Relaxed structures: amorphous Si51Y25La18Zr6 oxide

A learned potential made each cell by melting and quenching, and DFT then relaxed it at 0 K.

A cell of the glass, with its volume free (La7O64Si18Y9Zr2), relaxed in r2SCAN+rVV10:
100
Lattice="11.1426 0 0 0 11.1426 0 0 0 11.1426" pbc="T T T"
Y 5.341 8.202 0.116
O 2.724 5.477 0.219
O 7.355 7.124 0.387
Si 8.778 7.888 0.497
Si 2.067 6.915 0.727
Si 7.145 2.445 0.789
O 3.228 8.026 0.934
O 6.92 4.064 1.114
O 8.763 9.375 1.13
O 0.648 3.282 1.153
O 8.544 2.035 1.513
O 9.613 6.937 1.546
Y 4.257 0.207 1.6
O 6.001 1.569 1.56
O 3.046 2.285 1.557
La 9.65 4.212 1.812
O 5.538 9.323 2.094
Si 1.722 2.871 2.279
O 1.519 6.691 2.313
La 4.853 4.08 2.488
O 4.991 6.367 2.498
La 10.691 8.814 2.653
La 7.794 11.016 2.73
O 10.235 0.059 2.94
O 2.38 4.239 2.947
O 2.928 10.491 3.116
La 7.132 7.099 3.176
Y 3.893 8.116 3.167
O 0.906 2.046 3.42
O 8.125 4.849 3.466
Si 1.505 5.501 3.469
O 8.59 8.911 3.697
O 0.025 4.947 3.781
Si 11.044 0.919 4.021
O 4.338 2.404 3.965
O 5.977 0.313 4.374
O 6.901 2.748 4.449
Si 2.328 10.385 4.609
O 2.291 6.15 4.712
O 5.484 8.17 4.739
Si 5.559 1.841 4.826
Si 7.354 4.289 4.761
O 2.291 8.771 4.757
O 0.84 11.005 4.83
O 10.789 8.12 4.917
O 6.01 5.146 5.031
O 10.038 1.74 5.082
O 7.953 6.973 5.423
O 8.706 10.696 5.509
Zr 8.944 8.625 5.749
O 3.262 10.974 5.784
Y 10.957 3.935 5.851
Zr 1.189 7.378 5.907
Y 5.296 10.036 5.938
O 8.458 4.333 5.984
Si 9.136 0.886 6.29
O 1.567 3.035 6.255
O 5.132 1.853 6.401
Y 6.021 6.867 6.479
O 0.172 5.886 6.756
O 7.104 8.848 6.915
Y 2.919 1.674 6.965
O 7.941 1.658 6.963
O 4.195 8.121 7.041
O 10.298 0.58 7.379
Si 8.288 4.493 7.602
O 9.923 8.593 7.685
O 1.618 8.049 7.757
O 9.642 3.606 7.997
O 5.854 10.694 8.005
O 6.823 4.047 8.129
O 8.475 5.914 8.347
Si 3.164 8.208 8.275
Y 6.274 1.774 8.351
Si 6.773 9.436 8.426
O 1.443 1.019 8.569
Si 11.049 0.651 8.799
O 4.061 1.185 8.992
La 11.035 6.483 9.01
O 3.275 9.622 9.04
Si 9.58 9.33 9.084
O 8.135 10.063 9.082
O 3.31 6.878 9.227
O 6.133 8.2 9.196
O 3.628 4.099 9.302
Si 10.277 3.448 9.524
O 0.562 4.185 9.453
O 10.724 10.38 9.553
O 10.47 1.852 9.787
Si 3.811 10.935 9.857
Si 3.735 5.511 10.032
O 9.477 8.062 10.149
Y 7.141 5.044 10.226
O 7.011 2.443 10.321
La 2.185 2.564 10.365
O 9.336 4.283 10.553
O 5.191 5.858 10.61
O 5.078 10.434 10.76
O 2.78 0.27 11.027
O 0.833 7.34 10.979

A cell of the glass, with its volume free (La7O66Si19Y9Zr2), relaxed in r2SCAN+rVV10:
103
Lattice="11.3437 0 0 0 11.3437 0 0 0 11.3437" pbc="T T T"
O 1.69 0.328 0.25
Y 8.457 0.333 0.41
Si 0.51 1.44 0.384
Y 4.875 9.313 0.412
O 6.976 10.025 0.382
Si 3.202 0.55 0.727
O 7.172 6.364 0.873
O 3.323 2.081 1.272
O 1.545 8.058 1.39
O 9.433 10.334 1.833
O 3.62 10.776 1.802
O 9.912 4.694 1.904
O 0.256 1.714 2.001
O 5.799 2.389 2.066
O 1.312 4.733 2.093
La 8 8.787 2.319
O 8.391 1.531 2.383
O 10.515 7.429 2.382
Si 4.228 2.53 2.54
La 6.246 5.104 2.545
O 5.508 8.765 2.596
Si 0.621 8.196 2.719
Zr 11.273 3.508 2.903
Si 9.892 5.975 2.879
O 4.095 4.047 3
Si 7.038 1.951 3.144
O 0.524 9.753 3.152
O 4.379 6.528 3.289
Y 10.342 0.103 3.434
O 8.455 6.301 3.538
O 3.607 1.616 3.795
Y 2.517 5.428 3.845
O 6.369 0.702 3.888
Si 5.023 7.886 3.864
La 2.789 10.291 3.933
O 7.084 3.373 4.016
O 1.422 7.494 3.963
O 10.809 5.431 4.168
O 1.572 3.361 4.304
O 10.335 2.285 4.355
O 8.441 10.116 4.401
O 1.291 0.699 4.562
Si 2.261 1.985 4.684
O 6.362 7.394 4.7
O 4.108 8.65 4.954
O 9.776 8.081 5.574
Zr 9.508 6.01 5.738
Si 9.275 9.624 5.74
O 10.583 10.593 5.696
Y 6.886 0.071 5.777
Si 9.726 2.464 5.85
O 8.309 1.67 5.955
O 9.24 4.012 6.037
O 2.526 5.389 6.073
O 4.606 11.153 6.191
O 2.755 1.845 6.261
Y 7.015 3.668 6.318
Si 6.283 6.914 6.277
O 5.106 5.763 6.428
O 5.471 2.183 6.541
O 7.6 6 6.504
La 0.944 7.825 6.454
O 2.066 9.847 6.48
Si 4.2 1.27 6.808
Y 0.761 0.272 6.874
O 8.235 9.954 6.941
O 10.778 2.093 7.015
Si 3.604 5.794 7.192
O 10.734 6.2 7.241
O 6.038 8.156 7.24
Y 4.046 9.204 7.3
O 3.116 7.282 7.636
O 7.731 3.099 8.301
O 3.832 1.016 8.389
O 10.92 8.795 8.391
O 3.89 4.862 8.523
O 0.197 0.012 8.884
La 7.396 9.294 9.138
O 5.054 10.092 9.064
O 6.431 0.839 9.183
Si 4.891 0.311 9.4
La 10.178 2.705 9.385
Y 10.43 6.736 9.374
Si 6.915 2.425 9.51
Si 10.836 10.037 9.494
O 5.426 3.055 9.762
Si 4.886 4.603 9.839
O 6.31 5.402 9.762
O 10.876 4.741 9.852
O 8.31 7.146 9.907
O 9.283 10.334 9.912
O 1.061 7.032 10.384
O 5.866 7.849 10.461
Si 6.92 6.644 10.636
O 7.973 2.29 10.701
O 2.953 8.971 10.732
O 0.236 9.429 10.834
O 4.356 0.361 10.922
O 0.954 2.729 10.878
La 1.709 4.872 11.147
Si 1.505 8.436 11.109
O 10.419 1.071 11.15
O 4.065 4.896 11.17

A cell of the glass, with its volume free (La6O66Si19Y10Zr2), relaxed in r2SCAN+rVV10:
103
Lattice="11.1279 0 0 0 11.1279 0 0 0 11.1279" pbc="T T T"
O 1.048 7.361 0.143
O 8.302 10.147 0.105
O 6.377 7.096 0.152
Y 10.493 6.074 0.423
O 4.364 4.795 0.624
O 10.768 0.365 0.654
O 8.262 5.181 0.678
O 3.649 7.41 0.795
La 6.62 3.007 1.001
Si 3.301 2.35 1.216
O 2.017 3.383 1.225
O 8.788 2.265 1.303
O 2.67 0.913 1.618
Si 3.844 5.966 1.567
Si 9.931 1.229 1.742
Si 8.456 9.839 1.702
O 4.262 9.958 1.738
Zr 5.638 8.266 1.787
O 9.158 8.454 2.125
O 4.449 2.684 2.323
O 0.018 4.9 2.296
O 2.43 5.718 2.337
O 6.971 9.771 2.295
Si 1.523 4.387 2.364
O 9.183 11.062 2.513
O 4.866 6.477 2.669
O 10.893 2.009 2.778
O 6.678 1.195 3.061
O 7.021 7.29 3.058
Si 3.821 10.268 3.265
Si 8.544 7.669 3.468
O 2.21 10.02 3.45
Y 1.652 1.233 3.569
O 6.786 3.755 3.629
O 9.357 6.314 3.608
La 9.233 3.654 3.736
O 1.878 3.734 3.834
O 10.996 8.566 3.993
O 3.897 0.585 4.112
Zr 5.446 2.169 4.14
O 4.812 9.267 4.055
Y 6.006 5.693 4.414
Y 0.277 6.451 4.438
Y 7.798 11.078 4.437
Si 1.054 9.474 4.557
O 2.143 7.898 4.743
O 0.443 11.091 4.692
O 4.343 3.96 4.904
O 8.282 8.616 4.864
O 8.946 1.571 5.126
Si 2.78 4.16 5.189
O 10.393 4.593 5.381
O 4.617 6.787 5.533
O 6.058 0.794 5.779
O 2.319 5.626 5.763
Si 3.125 7.182 5.813
O 7.525 6.342 5.895
O 2.188 2.921 6.061
Y 4.786 10.046 6.134
Si 7.692 7.905 6.323
O 1.074 9.457 6.286
O 10.744 7.168 6.381
La 10.513 0.964 6.703
O 6.359 8.759 6.716
O 9.716 9.848 6.846
Si 10.874 8.677 6.928
O 3.297 8.22 7.114
La 9.418 5.317 7.317
O 1.766 0.945 7.528
O 7.268 3.764 7.479
Si 2.485 2.369 7.577
O 8.515 7.779 7.722
O 4.036 2.552 7.945
O 10.411 3.077 7.928
La 6.105 1.497 8.189
O 4.335 10.661 8.232
O 5.182 5.44 8.35
Y 2.07 9.96 8.3
O 0.187 8.632 8.506
O 1.804 3.477 8.636
Si 6.537 4.596 8.64
La 5.035 7.787 8.852
O 7.377 10.583 8.93
O 10.465 0.131 9.138
Si 0.203 3.476 9.183
Y 9.288 9.285 9.184
O 7.553 5.696 9.304
Y 3.793 4.237 9.682
O 10.899 4.922 9.735
O 3.039 6.351 9.663
O 6.077 3.493 9.765
O 3.041 8.891 10.004
O 1.748 0.078 10.169
Si 0.272 0.717 10.321
O 0.245 2.347 10.335
Si 6.86 10.564 10.466
O 8.985 7.4 10.573
Si 2.51 7.499 10.681
O 6.199 0.865 10.805
O 3.856 2.204 10.848
Si 7.742 6.357 10.826
O 5.707 9.458 10.757
Y 3.824 10.958 10.93

A cell of the glass, with its volume free (La6O63Si18Y8Zr3), relaxed in r2SCAN+rVV10:
98
Lattice="10.9645 0 0 0 10.9645 0 0 0 10.9645" pbc="T T T"
O 0.644 3.78 0.226
O 6.482 1.532 0.295
O 9.379 9.522 0.315
Si 3.665 0.133 1.245
O 10.685 1.255 1.189
La 3.806 4.32 1.224
O 0.953 7.696 1.242
O 6.457 7.769 1.218
O 4.477 9.701 1.181
O 7.356 5.247 1.473
Y 0.33 10.133 1.491
O 8.968 3.18 1.728
O 3.578 6.656 1.674
Si 6.117 1.663 1.895
O 2.308 0.16 2.12
Zr 0.308 2.91 2.141
Si 7.443 6.742 2.058
O 8.98 7.193 2.069
O 4.629 1.132 2.241
O 6.144 3.262 2.185
Si 2.129 7.191 2.211
O 2.338 2.991 2.298
Si 7.698 3.935 2.386
O 7.31 1.073 2.788
Y 4.978 8.334 2.895
O 1.567 5.933 3.082
O 2.631 8.399 3.255
O 6.616 6.818 3.448
O 7.439 9.572 3.566
O 10.696 4.267 3.665
O 0.258 9.396 3.668
Zr 2.569 1.477 3.832
O 0.554 1.836 3.904
O 7.863 4.068 3.974
Si 7.512 0.115 4.089
Si 0.78 5.294 4.333
La 9.06 8.026 4.405
Si 1.707 9.285 4.364
O 3.998 2.42 4.708
O 2.554 10.606 4.73
O 8.818 0.523 4.976
O 3.958 6.125 5.009
O 5.158 8.911 5.039
O 6.227 0.367 5.13
La 9.609 2.728 5.202
O 10.918 6.328 5.244
O 1.824 4.524 5.347
La 6.208 5.321 5.373
O 1.772 8.393 5.73
O 8.026 6.557 5.799
Si 6.037 9.922 5.97
Si 3.107 5.259 6.083
O 10.206 8.714 6.386
O 7.478 9.399 6.503
Y 4.649 1.879 6.646
O 6.878 2.911 6.553
Y 3.794 8.277 6.685
O 4.133 4.271 6.914
O 10.717 1.539 6.973
Zr 0.483 7.33 7.001
O 2.545 1.465 7.157
O 2.55 6.335 7.232
O 5.055 10.287 7.212
Y 9.447 10.546 7.183
O 5.447 7.04 7.276
O 9.136 3.826 7.548
Y 7.657 7.372 7.715
Si 1.127 1.275 7.834
Si 7.489 3.659 7.828
O 6.807 5.088 8.03
O 9.807 6.386 8.014
O 0.738 10.661 8.264
O 0.599 4.593 8.535
Si 9.959 4.876 8.533
O 3.006 9.321 8.572
O 5.289 1.495 8.83
Y 4.659 5.561 8.776
O 9.006 8.923 8.771
O 0.742 8.074 8.932
O 1.048 2.201 9.229
O 7.415 2.834 9.236
Si 1.515 9.494 9.19
O 8.691 0.383 9.315
Y 4.693 10.357 9.521
Si 1.391 3.751 9.733
Si 5.968 2.421 9.944
O 2.831 4.435 9.924
O 5.047 7.577 9.905
O 9.415 4.733 10.018
Si 8.502 9.88 9.97
O 7.695 7.048 10.057
O 6.847 9.527 10.187
O 5.283 3.818 10.348
La 9.467 2.286 10.5
Si 6.452 7.917 10.561
La 10.044 7.15 10.725
O 1.479 9.957 10.692
O 3.675 0.827 10.776

A cell of the glass, with its volume free (La7O64Si18Y9Zr2), relaxed in r2SCAN+rVV10:
100
Lattice="11.2028 0 0 0 11.2028 0 0 0 11.2028" pbc="T T T"
Si 1.802 4.746 0.004
O 5.111 5.968 0.226
Si 7.11 9.778 0.177
O 6.939 4.065 0.328
La 6.166 1.576 0.439
Si 8.613 3.75 0.515
Si 3.851 6.945 0.541
O 0.788 0.574 0.576
O 1.975 3.268 0.702
O 8.655 2.174 0.766
O 2.637 5.88 0.944
O 8.261 8.867 0.887
O 3.767 1.229 1.108
Si 5.801 4.88 1.199
O 6.067 10.436 1.253
O 10.356 10.009 1.447
O 9.132 4.808 1.606
O 4.85 3.673 1.66
O 4.084 7.898 1.81
Y 3.851 10.321 1.838
O 10.354 7.508 1.907
Si 0.489 10.796 1.852
Si 9.312 8.833 2.189
O 1.685 9.736 2.167
O 6.45 5.48 2.531
Y 3.136 2.701 2.596
La 1.326 7.309 2.9
O 6.183 1.639 3.008
O 8.276 7.64 3.016
O 0.409 0.71 3.097
Zr 9.322 5.883 3.336
O 9.215 9.878 3.51
O 3.425 0.699 3.592
La 6.038 7.623 3.561
Y 6.061 3.562 3.916
O 11.148 5.66 3.883
O 4.535 9.554 3.858
O 3.917 3.852 4.34
O 8.156 4.251 4.515
O 3.105 7.373 4.584
Y 5.998 0.312 4.662
Si 0.216 1.003 4.672
O 0.172 8.21 4.715
O 6.961 9.404 4.791
Si 8.46 9.959 4.927
Si 3.564 8.868 4.981
Si 2.946 0.349 5.091
O 10.591 2.249 5.168
O 2.413 9.996 5.24
O 6.121 5.772 5.268
O 1.704 1.385 5.382
O 8.768 6.47 5.415
O 8.185 0.257 5.521
O 11.06 10.867 5.459
Si 7.642 5.348 5.683
Si 10.995 9.306 5.788
O 6.346 2.252 5.903
O 4.181 0.508 6.077
La 3.783 5.263 6.142
O 9.347 9.221 6.128
O 4.571 8.61 6.215
Y 8.739 2.533 6.329
O 1.621 4.99 6.55
La 10.894 6.142 6.621
O 7.689 4.569 7.075
Y 0.945 2.934 7.154
O 10.339 4.029 7.18
O 0.554 8.924 7.163
O 3.248 3.08 7.521
Y 5.226 1.61 7.706
Si 5.059 9.152 7.66
O 6.01 10.477 7.668
Y 8.29 10.503 8.01
O 9.185 1.323 8.075
O 5.733 7.774 8.219
O 3.674 9.494 8.433
O 4.939 4.621 8.535
Si 0.054 8.918 8.734
O 8.194 8.526 8.836
O 10.756 7.379 8.885
Si 3.667 3.735 8.977
O 10.295 10.165 9.039
Y 7.088 4.315 9.112
O 6.614 2.2 9.244
O 1.08 1.86 9.261
Si 6.898 7.782 9.369
O 2.542 4.635 9.737
O 1.354 9.111 9.671
O 3.998 2.368 9.826
Si 2.937 9.234 9.841
O 7.39 6.349 9.903
La 10.027 1.146 10.181
O 9.122 4.147 10.24
O 3.432 7.815 10.459
O 7.703 10.977 10.45
O 6.209 8.69 10.557
Zr 2.369 1.365 10.745
La 9.705 6.598 10.783
O 3.213 10.542 10.754
O 0.351 5.348 11.136

A cell of the glass, with its volume free (La6O66Si19Y10Zr2), relaxed in r2SCAN+rVV10:
103
Lattice="11.2385 0 0 0 11.2385 0 0 0 11.2385" pbc="T T T"
O 2.22 9.34 0.069
O 1.73 0.654 0.168
Si 2.955 1.71 0.275
Si 3.232 6.423 0.31
O 4.393 1.13 0.72
O 3.918 5.007 0.805
O 8.488 9.487 0.778
O 7.261 1.792 0.944
Si 8.553 2.767 0.938
O 11.119 5.394 1.012
La 4.653 9.42 0.992
Si 1.605 10.491 1
O 8.568 6.913 1.205
O 2.423 2.881 1.252
O 7.935 4.276 1.37
La 10.961 7.731 1.483
O 0.227 10.156 1.74
O 2.748 7.108 1.754
Si 8.08 8.295 1.86
Si 3.334 4.019 1.972
O 9.672 2.498 2.065
O 6.503 8.466 2.186
O 2.582 10.709 2.326
Y 11.221 3.933 2.577
Y 5.843 1.782 2.716
O 2.147 4.798 2.801
O 4.455 3.462 2.938
Si 7.861 4.718 3.025
O 9.2 8.565 3.012
O 4.965 11.091 3.082
O 6.732 5.817 3.218
Si 2.425 6.405 3.239
O 3.949 8.82 3.44
O 1.032 2.043 3.603
O 9.381 4.97 3.579
O 0.944 6.917 3.648
Si 3.641 10.383 3.613
O 7.361 3.307 3.707
Y 0.665 11.08 3.828
O 9.928 0.472 4.03
O 7.331 0.656 4.028
Y 5.576 7.438 4.03
O 3.738 6.215 4.132
Y 8.639 10.07 4.46
Y 9.096 2.274 4.596
O 2.796 10.823 4.907
O 11.194 3.852 4.982
O 7.333 8.384 5.01
Si 1.095 2.666 5.105
O 5.268 1.863 5.151
O 11.066 9.505 5.219
Si 6.513 0.907 5.43
La 4.409 4.139 5.492
La 10.892 6.245 5.607
O 2.554 2.801 5.69
O 0.227 1.551 6.034
O 1.857 5.588 6.036
O 6.06 10.73 6.103
O 5.804 6.809 6.287
O 7.769 1.344 6.404
Si 7.241 7.598 6.412
O 8.658 6.842 6.727
O 9.102 10.186 6.717
Si 10.652 9.7 6.765
La 3.798 0.044 7.11
O 5.689 3.807 7.338
Si 0.228 1.202 7.624
Si 2.09 5.568 7.619
O 10.902 8.327 7.573
O 6.991 8.645 7.68
O 0.288 10.808 7.66
Zr 7.387 10.919 7.841
O 2.693 4.121 8.126
O 3.152 6.687 8.094
O 1.658 1.657 8.249
O 8.245 3.672 8.224
O 0.606 5.89 8.245
O 3.644 9.375 8.269
O 10.25 1.938 8.354
O 5.575 0.387 8.489
Si 6.681 4.252 8.498
Y 5.12 7.574 8.533
O 6.632 5.867 8.812
Y 9.059 7.657 8.833
Si 8.898 2.473 9.114
Si 2.068 3.014 9.117
La 1.648 8.316 9.146
O 7.905 1.21 9.214
O 8.5 9.898 9.389
O 9.195 5.709 9.88
O 3.278 2.359 10.032
O 0.847 3.586 9.955
O 6.386 3.667 10.019
Y 5.94 1.511 10.321
Zr 11.155 5.432 10.262
O 7.094 7.98 10.343
O 10.891 7.623 10.351
O 1.949 6.291 10.608
O 9.22 2.917 10.672
Si 7.582 9.519 10.668
O 4.376 7.351 10.855
O 6.277 10.451 10.897
Y 7.312 5.779 10.996
